Relaxed crystal structures

PbZr(AsO4)2 (I-4), relaxed in r2SCAN:
{"group": "I-4", "cell": {"a": 4.995, "c": 11.47}, "sites": [["As", "2a", 0, 0, 0], ["As", "2c", 0, 0.5, 0.25], ["Pb", "2b", 0, 0, 0.5], ["Zr", "2d", 0, 0.5, 0.75], ["O", "8g", 0.1251, 0.2491, 0.9144], ["O", "8g", 0.1695, 0.7541, 0.3158]]}

PbPa2ZrO8 (I-4), relaxed in r2SCAN:
{"group": "I-4", "cell": {"a": 5.455, "c": 10.884}, "sites": [["Pa", "2a", 0, 0, 0], ["Pa", "2c", 0, 0.5, 0.25], ["Pb", "2b", 0, 0, 0.5], ["Zr", "2d", 0, 0.5, 0.75], ["O", "8g", 0.2662, 0.1961, 0.8841], ["O", "8g", 0.2915, 0.7653, 0.3533]]}

PbZr(PO4)2 (I-4m2), relaxed in r2SCAN:
{"group": "I-4m2", "cell": {"a": 7.017, "c": 5.977}, "sites": [["Zr", "2a", 0, 0, 0], ["P", "2b", 0, 0, 0.5], ["Pb", "2c", 0, 0.5, 0.25], ["P", "2d", 0, 0.5, 0.75], ["O", "8i", 0.1628, 0, 0.6727], ["O", "8i", 0.3148, 0, 0.1064]]}
